Relaxed point defects in YScO4 (Cm)

Each is one defect in a periodic cell, named by the atoms that it adds and removes. Nearby atoms may have rearranged, and its site needn't be the most stable one. Unless it was free, the lattice is the bulk crystal's, which may come from another functional.

O in place of one Y atom (O53Sc13Y12, charge -3), loosely relaxed in r2SCAN:
78
Lattice="6.6865 7.1166 -0.0173 7.2988 -3.5583 -5.931 -2.731 8.8957 -5.905" pbc="T T T"
O 10.05 10.81 -11.265
O 9.401 9.506 -10.869
O 7.966 7.26 -9.547
O 4.629 8.937 -9.521
O 11.417 8.9 -9.53
O 7.832 10.834 -9.512
O 4.575 5.34 -9.344
Sc 6.635 5.384 -9.205
Sc 3.389 7.078 -9.188
Sc 10.062 7.188 -9.211
Sc 6.729 8.981 -9.171
Sc 6.688 12.515 -9.159
Sc 10.068 10.735 -9.139
O 9.348 5.387 -7.96
O 6.027 -0.02 -7.904
O 6.041 3.569 -7.913
O 2.659 5.354 -7.893
O 6.038 7.183 -7.923
O 2.681 8.903 -7.933
O 9.388 8.951 -7.907
O 6 10.728 -7.888
O 6.006 14.239 -7.944
O 8 5.368 -7.362
O 11.348 7.126 -7.376
O 8.023 1.767 -7.311
O 4.71 3.538 -7.283
O 1.317 5.381 -7.275
O 4.707 7.169 -7.294
O 1.329 8.939 -7.345
O 8.034 8.941 -7.331
O 4.653 10.713 -7.293
Y 10.587 1.832 -5.989
Y 10.689 5.335 -5.964
Y 3.962 5.362 -5.955
Y 7.317 7.137 -5.956
Y 7.31 -0.1 -5.931
Y 3.996 1.767 -5.931
Y 7.289 3.566 -5.95
Y 0.565 7.202 -5.916
Y 3.975 8.915 -5.929
Y 0.615 10.74 -5.918
Y 7.318 10.704 -5.94
Y 4.004 12.509 -5.939
O 9.413 0.055 -5.378
O 6.123 1.752 -5.388
O 2.773 3.552 -5.403
O 9.402 3.616 -5.417
O 6.095 5.366 -5.375
O 2.741 7.147 -5.383
O 9.447 7.125 -5.391
O 6.112 8.912 -5.363
O 2.775 10.639 -5.387
O 6.128 12.479 -5.377
O 6.014 -1.67 -5.283
O -0.44 8.979 -5.263
O 4.023 1.789 -3.675
O 7.301 3.548 -3.679
O 0.66 3.591 -3.67
O 3.949 5.341 -3.692
O 10.623 5.341 -3.652
O 7.343 7.119 -3.681
O 3.966 8.934 -3.654
O 0.646 7.102 -3.617
Sc 6.123 1.782 -3.257
Sc 2.753 3.566 -3.277
Sc 2.743 7.151 -3.258
Sc 2.744 0.003 -3.226
Sc -0.539 5.343 -3.222
Sc 6.092 5.389 -3.198
Sc 6.106 8.864 -3.196
O 2.088 1.826 -2.061
O 5.345 7.125 -2.127
O 5.385 3.604 -1.996
O 2.049 5.343 -2.027
O 0.742 1.866 -1.495
O 3.997 3.603 -1.518
O 7.39 5.287 -1.471
O 4.027 7.126 -1.49

O in place of one Y atom (O53Sc13Y12, charge -5), loosely relaxed in r2SCAN:
78
Lattice="6.6865 7.1166 -0.0173 7.2988 -3.5583 -5.931 -2.731 8.8957 -5.905" pbc="T T T"
O 10.064 10.793 -11.268
O 9.439 9.479 -10.867
O 11.615 8.775 -9.71
O 7.947 7.234 -9.542
O 4.622 8.938 -9.504
O 7.836 10.853 -9.521
O 4.588 5.33 -9.38
Sc 6.629 5.373 -9.22
Sc 3.424 7.049 -9.194
Sc 10.069 7.297 -9.163
Sc 6.676 12.527 -9.171
Sc 10.058 10.654 -9.102
Sc 6.789 8.961 -9.018
O 9.741 8.972 -8.091
O 6.079 3.571 -7.965
O 5.983 7.054 -7.956
O 6.014 14.253 -7.968
O 6.072 -0.051 -7.878
O 2.685 5.337 -7.914
O 9.335 5.398 -7.919
O 2.686 8.907 -7.94
O 5.951 10.857 -7.939
O 1.329 8.955 -7.359
O 8.018 1.772 -7.29
O 1.344 5.376 -7.289
O 7.981 5.379 -7.332
O 11.397 7.051 -7.349
O 4.681 7.156 -7.283
O 4.63 10.725 -7.309
O 4.8 3.624 -7.234
O 7.538 8.929 -7.171
Y 3.95 1.77 -6.071
Y 7.243 3.598 -5.966
Y 7.26 7.199 -5.977
Y 7.301 10.65 -5.98
Y 4.044 12.509 -5.967
Y 7.325 -0.094 -5.899
Y 10.591 1.816 -5.948
Y 10.674 5.337 -5.945
Y 3.952 5.376 -5.946
Y 0.586 7.213 -5.946
Y 3.958 8.922 -5.885
Y 0.61 10.748 -5.894
O 6.204 12.504 -5.465
O 9.421 0.058 -5.371
O 6.106 1.748 -5.407
O 2.779 3.558 -5.42
O 9.372 3.608 -5.415
O 6.062 5.391 -5.355
O 9.426 7.133 -5.404
O 2.739 7.155 -5.384
O 2.764 10.643 -5.398
O 6.024 -1.685 -5.289
O -0.444 8.971 -5.291
O 5.998 8.934 -5.157
O 4.006 1.789 -3.699
O 0.709 3.6 -3.669
O 7.262 3.572 -3.699
O 10.632 5.345 -3.658
O 3.931 5.355 -3.68
O 7.346 7.123 -3.657
O 0.668 7.111 -3.634
O 3.907 8.902 -3.596
Sc 2.741 0.025 -3.25
Sc 6.094 1.77 -3.28
Sc 2.768 3.559 -3.289
Sc -0.456 5.318 -3.281
Sc 6.088 5.395 -3.215
Sc 2.741 7.182 -3.237
Sc 6.06 8.849 -3.129
O 2.106 1.826 -2.055
O 5.343 7.1 -2.074
O 5.376 3.61 -2.014
O 2.049 5.353 -1.999
O 0.769 1.873 -1.467
O 3.994 3.614 -1.513
O 7.399 5.304 -1.489
O 4.018 7.11 -1.451

O in place of one Y atom (O53Sc13Y12, charge +2, atomic moments summing to 2.6 μB), relaxed in r2SCAN:
78
Lattice="6.6865 7.1166 -0.0173 7.2988 -3.5583 -5.931 -2.731 8.8957 -5.905" pbc="T T T"
O 10.045 10.855 -11.17
O 11.127 11.851 -11.117
O 4.513 5.154 -9.712
O 11.22 8.92 -9.558
O 7.905 10.603 -9.567
O 7.992 7.156 -9.498
O 4.557 8.94 -9.496
Sc 6.818 5.314 -9.189
Sc 10.072 7.101 -9.153
Sc 3.223 7.187 -9.177
Sc 6.719 12.386 -9.19
Sc 6.654 8.865 -9.142
Sc 9.941 10.562 -9.014
O 2.622 5.341 -7.958
O 9.402 5.281 -7.967
O 5.98 7.043 -8.01
O 2.585 8.919 -7.952
O 6.024 -0.033 -7.94
O 6.008 3.559 -7.944
O 9.334 8.853 -7.865
O 5.987 10.686 -7.915
O 5.895 14.368 -7.809
O 4.626 7.052 -7.429
O 11.372 7.12 -7.354
O 8.032 1.738 -7.324
O 4.667 3.577 -7.338
O 1.285 5.342 -7.342
O 8.08 5.304 -7.327
O 1.252 8.915 -7.343
O 7.978 8.906 -7.323
O 4.647 10.727 -7.315
Y 7.305 3.539 -5.965
Y 3.943 5.352 -5.975
Y 7.287 7.107 -6.001
Y 3.942 8.891 -5.988
Y 7.242 -0.056 -5.869
Y 10.574 1.748 -5.944
Y 3.974 1.786 -5.908
Y 10.616 5.351 -5.939
Y 0.591 7.128 -5.87
Y 7.288 10.679 -5.941
Y 3.957 12.483 -5.882
Y 0.641 10.663 -5.839
O 9.4 -0.038 -5.362
O 9.45 3.515 -5.391
O 2.748 3.584 -5.382
O 6.075 5.322 -5.425
O 2.73 7.124 -5.39
O 9.419 7.144 -5.399
O 6.063 8.891 -5.43
O 6.095 1.789 -5.336
O 2.79 10.68 -5.347
O 6.062 12.447 -5.345
O 5.941 -1.642 -5.247
O -0.409 8.91 -5.233
O 7.341 3.611 -3.652
O 3.97 5.362 -3.668
O 7.265 7.116 -3.702
O 3.98 8.836 -3.668
O 3.915 1.824 -3.624
O 0.657 3.515 -3.633
O 10.49 5.339 -3.627
O 0.657 7.038 -3.601
Sc 2.711 0.022 -3.3
Sc 2.787 3.615 -3.278
Sc 6.076 5.329 -3.344
Sc 2.719 7.102 -3.298
Sc 6.058 8.902 -3.334
Sc 6.089 1.802 -3.227
Sc -0.599 5.322 -3.201
O 5.419 3.613 -2
O 2.072 5.344 -2.002
O 5.35 7.105 -2.025
O 1.964 1.692 -1.888
O 0.686 1.801 -1.494
O 7.352 5.318 -1.511
O 4.09 3.588 -1.374
O 4.183 7.088 -1.365

O in place of one Y atom (O53Sc13Y12, charge -2, atomic moments summing to 0.9 μB), loosely relaxed in r2SCAN:
78
Lattice="6.6865 7.1166 -0.0173 7.2988 -3.5583 -5.931 -2.731 8.8957 -5.905" pbc="T T T"
O 9.917 10.519 -11.165
O 4.418 5.868 -10.15
O 11.291 8.842 -9.569
O 4.93 4.828 -9.514
O 7.981 7.187 -9.548
O 4.589 8.976 -9.521
O 7.842 10.65 -9.525
Sc 7.025 5.297 -9.18
Sc 10.066 7.123 -9.238
Sc 3.164 7.323 -9.216
Sc 6.662 8.893 -9.166
Sc 9.934 10.527 -9.175
Sc 6.673 12.45 -9.161
O 2.708 5.332 -8.034
O 9.331 5.324 -8.043
O 6.01 7.058 -7.992
O 5.982 14.2 -7.957
O 5.979 -0.023 -7.92
O 6.064 3.47 -7.881
O 9.329 8.862 -7.903
O 2.628 8.961 -7.938
O 5.99 10.695 -7.899
O 1.386 5.314 -7.37
O 4.646 7.077 -7.419
O 11.289 7.128 -7.428
O 1.284 8.913 -7.36
O 8.015 1.75 -7.344
O 4.693 3.513 -7.338
O 8.078 5.321 -7.257
O 7.974 8.886 -7.343
O 4.641 10.709 -7.311
Y 7.315 -0.055 -5.953
Y 10.658 1.78 -5.954
Y 3.949 5.312 -5.996
Y 10.554 5.34 -6.01
Y 0.582 7.116 -5.961
Y 7.257 7.117 -5.959
Y 3.939 8.911 -5.964
Y 3.985 1.74 -5.93
Y 7.3 3.532 -5.925
Y 0.571 10.675 -5.946
Y 7.288 10.667 -5.948
Y 3.949 12.554 -5.94
O 9.437 0.001 -5.366
O 6.104 1.779 -5.38
O 2.741 3.523 -5.418
O 9.425 3.53 -5.373
O 6.076 5.33 -5.391
O 2.754 7.105 -5.43
O 9.379 7.14 -5.392
O 6.063 8.891 -5.391
O 2.733 10.693 -5.423
O 6.099 12.449 -5.384
O 5.786 -1.353 -5.293
O -0.333 8.879 -5.237
O 3.977 1.78 -3.672
O 0.626 3.559 -3.67
O 7.304 3.551 -3.663
O 3.941 5.293 -3.706
O 7.285 7.115 -3.685
O 3.929 8.908 -3.695
O 10.525 5.345 -3.65
O 0.713 7.005 -3.625
Sc 6.093 1.827 -3.26
Sc 2.738 3.537 -3.27
Sc 2.803 7.046 -3.276
Sc 2.662 0 -3.237
Sc -0.584 5.296 -3.23
Sc 6.081 5.376 -3.197
Sc 6.071 8.853 -3.198
O 2.038 1.809 -2.056
O 5.31 7.116 -2.139
O 5.38 3.58 -2.022
O 2.064 5.284 -1.999
O 0.697 1.836 -1.464
O 4.022 3.563 -1.466
O 7.373 5.31 -1.458
O 4.011 7.113 -1.467

O in place of one Y atom (O53Sc13Y12, charge -4, atomic moments summing to 0.9 μB), loosely relaxed in r2SCAN:
78
Lattice="6.6865 7.1166 -0.0173 7.2988 -3.5583 -5.931 -2.731 8.8957 -5.905" pbc="T T T"
O 10.058 10.817 -11.27
O 9.426 9.504 -10.871
O 11.521 8.842 -9.617
O 7.949 7.233 -9.543
O 4.632 8.944 -9.506
O 7.839 10.849 -9.518
O 4.579 5.345 -9.356
Sc 6.631 5.381 -9.208
Sc 3.401 7.073 -9.185
Sc 10.057 7.218 -9.193
Sc 6.677 12.517 -9.16
Sc 6.78 8.97 -9.074
Sc 10.048 10.72 -9.13
O 9.637 8.953 -8.07
O 6.007 14.243 -7.957
O 6.054 -0.045 -7.889
O 6.064 3.576 -7.943
O 2.668 5.348 -7.9
O 9.342 5.39 -7.936
O 6.004 7.125 -7.93
O 2.679 8.909 -7.94
O 5.971 10.789 -7.905
O 11.376 7.081 -7.369
O 8.023 1.767 -7.296
O 4.756 3.583 -7.269
O 1.325 5.375 -7.284
O 7.99 5.374 -7.345
O 4.683 7.165 -7.288
O 1.326 8.945 -7.35
O 4.631 10.723 -7.303
O 7.784 8.933 -7.207
Y 3.959 1.766 -6.014
Y 10.587 1.821 -5.972
Y 7.26 3.574 -5.959
Y 10.691 5.337 -5.953
Y 7.298 7.178 -5.968
Y 7.316 10.675 -5.962
Y 4.025 12.509 -5.95
Y 7.316 -0.089 -5.908
Y 3.96 5.367 -5.95
Y 0.575 7.198 -5.929
Y 3.955 8.919 -5.912
Y 0.605 10.74 -5.905
O 9.423 0.055 -5.354
O 6.101 1.749 -5.404
O 2.783 3.56 -5.409
O 9.387 3.612 -5.414
O 6.084 5.379 -5.366
O 2.738 7.149 -5.385
O 9.443 7.117 -5.39
O 2.762 10.645 -5.389
O 6.161 12.488 -5.415
O 6.021 -1.669 -5.278
O 6.039 8.923 -5.263
O -0.443 8.968 -5.275
O 4.006 1.789 -3.694
O 0.686 3.588 -3.673
O 7.28 3.557 -3.692
O 3.945 5.349 -3.685
O 10.625 5.337 -3.654
O 7.347 7.128 -3.67
O 0.662 7.104 -3.624
O 3.931 8.916 -3.631
Sc 6.104 1.777 -3.276
Sc 2.763 3.561 -3.285
Sc 2.744 7.161 -3.25
Sc 2.744 0.014 -3.236
Sc -0.491 5.327 -3.249
Sc 6.089 5.393 -3.208
Sc 6.082 8.86 -3.169
O 2.097 1.828 -2.056
O 5.344 7.116 -2.107
O 5.379 3.607 -2.003
O 2.051 5.345 -2.013
O 0.755 1.879 -1.481
O 3.994 3.606 -1.514
O 7.391 5.29 -1.483
O 4.024 7.119 -1.473

O in place of one Sc atom (O53Sc12Y13, charge +1, atomic moments summing to 1.8 μB), loosely relaxed in r2SCAN:
78
Lattice="6.6865 7.1166 -0.0173 7.2988 -3.5583 -5.931 -2.731 8.8957 -5.905" pbc="T T T"
O 10.02 10.681 -11.282
O 4.661 5.341 -9.656
O 6.071 5.332 -9.681
O 8.105 7.485 -9.632
O 4.494 8.897 -9.557
O 11.257 8.907 -9.606
O 7.925 10.664 -9.549
Sc 10.062 7.155 -9.18
Sc 3.248 7.252 -9.17
Sc 6.722 8.927 -9.205
Sc 9.981 10.543 -9.198
Sc 6.706 12.472 -9.129
O 2.753 5.343 -7.988
O 9.31 5.332 -7.999
O 5.997 -0.01 -7.937
O 6.018 10.689 -7.942
O 6.01 14.258 -7.852
O 6.011 3.364 -7.816
O 5.995 7.302 -7.824
O 2.612 8.909 -7.849
O 9.382 8.93 -7.843
O 4.705 3.576 -7.441
O 4.694 7.078 -7.449
O 8.004 1.778 -7.323
O 11.369 3.552 -7.313
O 1.422 5.344 -7.344
O 11.355 7.135 -7.324
O 8.02 8.888 -7.32
O 4.676 10.671 -7.344
O 8.16 5.337 -7.166
O 1.269 8.894 -7.242
Y 7.235 0.009 -5.951
Y 10.572 5.358 -5.968
Y 7.318 10.651 -5.965
Y 3.96 12.451 -5.955
Y 3.965 1.775 -5.876
Y 10.618 1.762 -5.938
Y 7.343 3.571 -5.907
Y 3.95 5.321 -5.917
Y 0.656 7.058 -5.86
Y 7.336 7.103 -5.91
Y 3.965 8.915 -5.919
Y 0.623 10.728 -5.847
O 6.019 -1.797 -5.352
O 9.349 0.024 -5.406
O 2.763 3.553 -5.36
O 6.078 5.333 -5.381
O 2.814 7.115 -5.411
O 6.094 8.874 -5.383
O 2.774 10.66 -5.406
O 6.081 12.41 -5.442
O 6.082 1.829 -5.34
O 9.465 3.548 -5.333
O 9.448 7.156 -5.337
O -0.791 8.886 -5.188
O 0.812 6.773 -3.713
O 3.962 8.91 -3.657
O 3.962 1.783 -3.599
O 0.631 3.519 -3.65
O 7.33 3.588 -3.627
O 3.961 5.297 -3.644
O 10.617 5.38 -3.643
O 7.312 7.099 -3.636
Sc -0.537 5.292 -3.29
Sc 6.081 5.315 -3.262
Sc 6.06 8.908 -3.275
Sc 2.726 0.017 -3.195
Sc 6.08 1.801 -3.221
Sc 2.738 3.542 -3.215
Sc 2.76 7.061 -3.249
O 5.345 7.109 -2.126
O 5.388 3.564 -1.999
O 2.031 1.754 -1.928
O 2.062 5.285 -1.941
O 0.661 1.778 -1.402
O 4.052 3.545 -1.39
O 7.373 5.348 -1.417
Y 6.503 7.122 -0.198

O in place of one Sc atom (O53Sc12Y13, charge -1), loosely relaxed in r2SCAN:
78
Lattice="6.6865 7.1166 -0.0173 7.2988 -3.5583 -5.931 -2.731 8.8957 -5.905" pbc="T T T"
Y 11.162 12.448 -11.797
O 10.005 10.613 -11.356
O 6.922 4.729 -9.695
O 4.219 5.36 -9.648
O 8.094 7.492 -9.643
O 4.517 8.897 -9.576
O 11.245 8.896 -9.61
O 7.904 10.693 -9.586
Sc 3.313 7.113 -9.193
Sc 10.015 7.191 -9.171
Sc 6.675 8.89 -9.159
Sc 9.996 10.709 -9.194
Sc 6.691 12.431 -9.184
O 5.988 -0.012 -7.956
O 9.376 5.35 -8.018
O 2.616 5.336 -7.85
O 2.613 8.902 -7.888
O 9.377 8.954 -7.855
O 6.004 10.678 -7.918
O 5.994 14.258 -7.946
O 5.976 7.328 -7.843
O 5.969 3.205 -7.742
O 7.998 1.832 -7.407
O 4.615 3.572 -7.355
O 11.362 3.558 -7.322
O 1.257 5.252 -7.311
O 4.61 7.133 -7.349
O 11.345 7.157 -7.342
O 1.266 8.925 -7.29
O 8.012 8.922 -7.326
O 4.66 10.656 -7.327
O 8.218 5.328 -7.124
Y 0.665 7.038 -6.079
Y 7.249 0.02 -5.956
Y 10.615 1.765 -5.968
Y 7.301 3.582 -5.951
Y 3.992 5.34 -5.955
Y 10.54 5.365 -5.985
Y 7.301 7.11 -6
Y 3.971 8.874 -5.951
Y 3.959 12.438 -5.953
Y 3.977 1.832 -5.917
Y 7.284 10.644 -5.91
Y 0.633 10.717 -5.853
O 6.009 -1.726 -5.442
O 9.357 0.029 -5.438
O 9.434 3.517 -5.373
O 6.094 5.343 -5.361
O 2.715 7.087 -5.353
O 9.439 7.196 -5.354
O 2.777 10.636 -5.399
O 6.095 12.456 -5.359
O 6.087 1.805 -5.313
O 2.73 3.605 -5.32
O 6.082 8.888 -5.334
O -0.536 8.772 -5.183
O 0.57 7.187 -3.75
O 10.596 5.346 -3.651
O 4.008 8.855 -3.652
O 3.956 1.811 -3.616
O 0.624 3.523 -3.599
O 7.32 3.571 -3.627
O 4.018 5.365 -3.639
O 7.324 7.118 -3.65
Sc 2.735 0.039 -3.241
Sc 6.078 1.771 -3.232
Sc 2.74 3.568 -3.221
Sc -0.701 5.294 -3.209
Sc 6.118 5.341 -3.238
Sc 2.865 7.172 -3.238
Sc 6.115 8.868 -3.231
O 2.038 5.403 -2.092
O 5.389 3.563 -2.009
O 5.408 7.11 -1.988
O 2.054 1.764 -1.938
O 4.045 3.547 -1.408
O 7.409 5.371 -1.377
O 0.713 1.732 -1.329

O in place of one Sc atom (O53Sc12Y13, charge -3), loosely relaxed in r2SCAN:
78
Lattice="6.6865 7.1166 -0.0173 7.2988 -3.5583 -5.931 -2.731 8.8957 -5.905" pbc="T T T"
O 9.985 10.593 -11.31
O 4.193 5.351 -9.66
O 8.222 7.725 -9.624
O 4.49 8.889 -9.554
O 11.238 8.917 -9.585
O 7.901 10.73 -9.504
Sc 3.288 7.1 -9.165
Sc 10.071 7.212 -9.175
Sc 10.016 10.69 -9.154
Sc 6.69 8.918 -9.118
Sc 6.684 12.469 -9.119
O 9.359 5.337 -8.034
O 5.966 -0.009 -7.906
O 2.623 8.896 -7.893
O 5.999 10.695 -7.906
O 5.963 14.221 -7.872
O 6.031 3.335 -7.823
O 2.616 5.349 -7.832
O 6.014 7.349 -7.825
O 9.384 9.011 -7.758
O 4.647 7.126 -7.352
O 8.018 1.736 -7.292
O 4.671 3.532 -7.323
O 11.336 3.512 -7.272
O 11.316 7.169 -7.306
O 1.283 8.895 -7.284
O 8.009 8.938 -7.265
O 4.65 10.663 -7.326
O 1.275 5.356 -7.23
O 8.245 5.352 -7.064
Y 7.306 3.564 -5.964
Y 10.488 5.356 -5.985
Y 7.295 7.122 -5.956
Y 7.232 0.005 -5.92
Y 10.599 1.724 -5.862
Y 3.957 1.822 -5.856
Y 13.764 3.564 -5.944
Y 3.978 5.332 -5.949
Y 3.967 8.873 -5.931
Y 7.287 10.688 -5.896
Y 3.931 12.434 -5.931
Y 0.62 7.106 -5.799
Y 0.612 10.675 -5.804
O -0.771 8.887 -5.736
O 5.948 -1.708 -5.417
O 9.325 -0.008 -5.365
O 6.099 5.337 -5.362
O 2.815 7.11 -5.381
O 2.795 10.631 -5.405
O 6.018 12.424 -5.389
O 6.074 1.807 -5.309
O 9.427 3.51 -5.335
O 2.729 3.587 -5.304
O 9.423 7.191 -5.303
O 6.087 8.899 -5.338
O 0.126 8.902 -4.541
O 0.923 6.531 -3.685
O 3.95 1.797 -3.577
O 0.601 3.499 -3.604
O 7.305 3.568 -3.636
O 3.997 5.294 -3.634
O 10.57 5.339 -3.644
O 7.288 7.098 -3.629
O 3.988 8.884 -3.637
Sc 2.707 0.005 -3.163
Sc 6.067 1.757 -3.211
Sc 2.709 3.553 -3.187
Sc -0.596 5.31 -3.206
Sc 6.09 5.312 -3.24
Sc 2.781 7.026 -3.233
Sc 6.048 8.883 -3.237
O 5.383 3.54 -1.996
O 5.343 7.09 -2.032
O 2.001 1.797 -1.945
O 2.094 5.218 -1.857
O 0.635 1.783 -1.398
O 4.046 3.53 -1.387
O 7.329 5.334 -1.42

O in place of one Sc atom (O53Sc12Y13, charge -5), loosely relaxed in r2SCAN:
78
Lattice="6.6865 7.1166 -0.0173 7.2988 -3.5583 -5.931 -2.731 8.8957 -5.905" pbc="T T T"
O 9.97 10.633 -11.326
O 4.172 5.332 -9.607
O 8.074 7.616 -9.558
O 4.49 8.904 -9.551
O 11.215 8.926 -9.584
O 7.88 10.708 -9.53
Sc 9.949 7.04 -9.277
Sc 9.993 10.656 -9.168
Sc 3.295 7.076 -9.13
Sc 6.648 8.918 -9.121
Sc 6.678 12.46 -9.114
O 5.964 0.004 -7.868
O 9.348 5.368 -7.868
O 5.967 7.301 -7.858
O 2.607 8.896 -7.919
O 5.975 10.693 -7.911
O 5.955 14.235 -7.898
O 6.004 3.351 -7.814
O 2.571 5.329 -7.829
O 9.34 8.982 -7.788
O 1.244 8.897 -7.367
O 8.009 1.715 -7.278
O 4.632 3.478 -7.326
O 11.287 3.534 -7.338
O 11.285 7.134 -7.337
O 4.615 7.159 -7.302
O 7.973 8.958 -7.261
O 4.628 10.668 -7.316
O 1.224 5.393 -7.231
O 8.145 5.349 -7.047
Y 7.304 3.549 -5.956
Y 4 5.257 -5.959
Y 7.245 7.144 -5.972
Y 7.248 -0.004 -5.909
Y 10.597 1.71 -5.918
Y 3.928 1.777 -5.891
Y 13.879 3.576 -5.921
Y 10.533 5.336 -5.946
Y 7.248 10.706 -5.9
Y 3.977 12.517 -5.943
Y 3.778 8.89 -5.847
Y 0.618 7.245 -5.718
Y 0.611 10.538 -5.726
O -0.784 8.888 -5.588
O 2.829 10.842 -5.485
O 5.974 -1.715 -5.39
O 9.339 -0.021 -5.374
O 6.109 5.327 -5.359
O 2.846 6.913 -5.422
O 6.027 8.919 -5.361
O 6.046 12.46 -5.374
O 6.052 1.793 -5.32
O 2.699 3.542 -5.327
O 9.423 3.5 -5.341
O 9.392 7.161 -5.319
O 1.772 8.888 -4.579
O 7.269 7.121 -3.654
O 3.94 1.781 -3.611
O 0.597 3.527 -3.616
O 7.296 3.552 -3.64
O 4.008 5.23 -3.642
O 10.578 5.326 -3.649
O 0.741 6.66 -3.601
O 4.083 8.91 -3.576
Sc 2.605 7.272 -3.326
Sc 2.672 0.007 -3.182
Sc 6.048 1.763 -3.203
Sc 2.719 3.571 -3.199
Sc -0.658 5.31 -3.201
Sc 6.036 5.32 -3.241
Sc 6.073 8.897 -3.238
O 2.002 1.799 -1.95
O 5.364 3.537 -1.993
O 5.341 7.085 -1.995
O 2.068 5.253 -1.905
O 7.313 5.369 -1.476
O 0.635 1.803 -1.407
O 4.017 3.489 -1.401

O in place of one Sc atom (O53Sc12Y13, charge +2, atomic moments summing to 0.9 μB), loosely relaxed in r2SCAN:
78
Lattice="6.6865 7.1166 -0.0173 7.2988 -3.5583 -5.931 -2.731 8.8957 -5.905" pbc="T T T"
O 10.015 10.695 -11.295
O 6.082 5.316 -9.663
O 4.671 5.336 -9.648
O 8.114 7.49 -9.626
O 11.265 8.931 -9.611
O 7.916 10.686 -9.564
O 4.504 8.9 -9.55
Sc 10.085 7.206 -9.208
Sc 3.266 7.252 -9.155
Sc 6.729 8.944 -9.208
Sc 9.969 10.561 -9.213
Sc 6.701 12.471 -9.118
O 2.766 5.337 -7.984
O 9.216 5.337 -8.04
O 5.969 -0.021 -7.925
O 6.02 10.694 -7.938
O 6.013 14.257 -7.857
O 6.019 3.385 -7.831
O 6.013 7.278 -7.842
O 2.62 8.909 -7.846
O 9.382 8.951 -7.846
O 4.73 3.581 -7.46
O 4.732 7.059 -7.454
O 7.998 1.778 -7.323
O 11.332 3.581 -7.32
O 1.435 5.34 -7.344
O 11.323 7.103 -7.323
O 8.024 8.889 -7.315
O 4.679 10.674 -7.343
O 8.14 5.337 -7.243
O 1.277 8.896 -7.239
Y 10.613 1.772 -5.952
Y 7.315 10.655 -5.964
Y 3.968 12.463 -5.971
Y 7.248 0.009 -5.946
Y 3.938 1.749 -5.872
Y 7.326 3.536 -5.87
Y 3.957 5.305 -5.917
Y 10.634 5.349 -5.903
Y 0.672 7.059 -5.867
Y 7.31 7.132 -5.869
Y 3.953 8.93 -5.914
Y 0.63 10.735 -5.845
O 9.356 0.032 -5.403
O 2.766 3.542 -5.357
O 6.1 5.327 -5.386
O 2.837 7.1 -5.424
O 6.079 8.88 -5.378
O 2.783 10.685 -5.411
O 6.09 12.419 -5.44
O 6.05 -1.801 -5.335
O 6.061 1.817 -5.344
O 9.447 3.582 -5.344
O 9.426 7.106 -5.345
O -0.774 8.885 -5.159
O 0.831 6.779 -3.714
O 3.925 8.914 -3.652
O 3.946 1.754 -3.603
O 0.621 3.518 -3.646
O 7.322 3.575 -3.619
O 3.97 5.282 -3.649
O 10.637 5.379 -3.632
O 7.294 7.109 -3.621
Sc -0.523 5.292 -3.299
Sc 6.081 5.31 -3.254
Sc 2.791 7.017 -3.278
Sc 6.047 8.914 -3.264
Sc 2.717 0.013 -3.18
Sc 6.073 1.791 -3.21
Sc 2.73 3.521 -3.212
O 5.32 7.122 -2.11
O 5.379 3.561 -2.005
O 2.027 1.748 -1.92
O 2.051 5.274 -1.945
O 0.656 1.786 -1.401
O 4.044 3.551 -1.396
O 7.376 5.355 -1.425
Y 6.531 7.122 -0.196

O in place of one Sc atom (O53Sc12Y13, charge -2, atomic moments summing to 0.9 μB), loosely relaxed in r2SCAN:
78
Lattice="6.6865 7.1166 -0.0173 7.2988 -3.5583 -5.931 -2.731 8.8957 -5.905" pbc="T T T"
O 10.02 10.631 -11.355
O 4.229 5.362 -9.647
O 8.088 7.484 -9.634
O 4.544 8.895 -9.572
O 11.205 8.901 -9.612
O 7.916 10.702 -9.561
O 6.896 3.983 -9.46
Sc 3.326 7.11 -9.193
Sc 10 7.195 -9.18
Sc 6.682 8.883 -9.158
Sc 10.001 10.726 -9.21
Sc 6.711 12.461 -9.155
O 9.369 5.34 -8.014
O 5.988 14.238 -7.961
O 5.972 0 -7.948
O 2.655 8.913 -7.935
O 9.373 8.957 -7.852
O 6.012 10.688 -7.93
O 2.609 5.359 -7.849
O 5.99 7.312 -7.842
O 5.885 3.053 -7.581
O 7.997 1.823 -7.371
O 4.589 3.624 -7.361
O 11.381 3.566 -7.307
O 1.258 5.362 -7.268
O 4.624 7.144 -7.338
O 11.328 7.168 -7.342
O 1.315 8.928 -7.329
O 8.01 8.938 -7.314
O 4.669 10.671 -7.333
O 8.221 5.326 -7.103
Y 7.255 0.031 -5.952
Y 10.549 5.377 -5.982
Y 7.31 7.122 -5.999
Y 0.534 7.165 -5.967
Y 3.961 8.888 -5.955
Y 3.932 12.443 -5.958
Y 7.281 -3.527 -5.906
Y 10.638 1.772 -5.944
Y 3.981 1.86 -5.924
Y 7.336 3.584 -5.912
Y 3.955 5.381 -5.944
Y 0.587 10.69 -5.878
Y 7.288 10.693 -5.927
O -0.619 8.934 -5.623
O 6.013 -1.7 -5.439
O 9.365 0.044 -5.425
O 9.466 3.53 -5.355
O 6.087 5.341 -5.375
O 9.45 7.218 -5.357
O 6.088 8.909 -5.355
O 2.766 10.632 -5.403
O 6.044 12.454 -5.383
O 6.095 1.805 -5.275
O 2.727 3.619 -5.316
O 2.701 7.145 -5.344
O 10.605 5.361 -3.675
O 7.314 7.122 -3.665
O 3.955 1.829 -3.622
O 0.598 3.57 -3.629
O 7.335 3.586 -3.642
O 4.01 5.383 -3.639
O 0.8 6.843 -3.625
O 4.015 8.877 -3.649
Sc 6.107 8.898 -3.252
Sc 2.737 0.046 -3.226
Sc 6.079 1.771 -3.221
Sc 2.72 3.588 -3.221
Sc -0.726 5.287 -3.23
Sc 6.119 5.347 -3.249
Sc 2.916 7.157 -3.211
O 2.027 1.84 -2.019
O 5.389 3.57 -2.032
O 2.064 5.357 -1.988
O 5.415 7.124 -2.004
O 0.68 1.826 -1.428
O 4.047 3.565 -1.428
O 7.387 5.337 -1.429
